Relaxed structures: P-3m1 La2O3(0001) on P63/mmc WSe2(0001)

3 cells of La2O3(0001) on 4 of WSe2(0001), with [01-10] along [11-20]; the film is strained by −2.9% and −2.9% in the plane and +3.7% along its normal. The learned potential PET-MAD placed the film on the substrate, for up to three pairs of terminations. DFT then relaxed up to 6 Å on each side of the interface, with the rest of the substrate held and the rest of the film rigid, and the same atoms of each slab alone.

The strained slab of P-3m1 La2O3(0001) alone (18 La and 27 O atoms), relaxed in r2SCAN+rVV10:
45
Lattice="6.5986 0 0 -3.2993 5.7146 0 0 0 30.24" pbc="T T F"
O 1.652 0.391 6.555
O 4.952 2.296 6.555
O 1.652 4.201 6.555
La 6.051 0.391 7.242
La 2.752 2.296 7.242
La -0.547 4.201 7.242
O 3.852 0.391 8.805
O 0.553 2.296 8.805
O 3.852 4.201 8.805
La 1.653 0.391 10.355
La 4.952 2.296 10.355
La 1.653 4.201 10.355
O 6.052 0.391 11.066
O 2.752 2.296 11.066
O -0.547 4.201 11.066
O 1.652 0.391 12.856
O 4.952 2.296 12.856
O 1.652 4.201 12.856
La 6.052 0.391 13.562
La 2.753 2.296 13.562
La -0.547 4.2 13.562
O 3.853 0.391 15.117
O 0.554 2.296 15.117
O 3.853 4.201 15.117
La 1.655 0.391 16.672
La 4.954 2.296 16.672
La 1.655 4.201 16.672
O 6.053 0.391 17.379
O 2.754 2.296 17.379
O -0.545 4.2 17.379
O 1.653 0.392 19.147
O 4.953 2.297 19.147
O 1.654 4.202 19.147
La 6.05 0.39 19.867
La 2.75 2.295 19.867
La -0.549 4.2 19.867
O 3.857 0.399 21.417
O 0.558 2.304 21.417
O 3.857 4.208 21.417
La 1.653 0.391 22.994
La 4.953 2.296 22.994
La 1.653 4.201 22.994
O 6.053 0.392 23.698
O 2.754 2.296 23.698
O -0.545 4.201 23.698
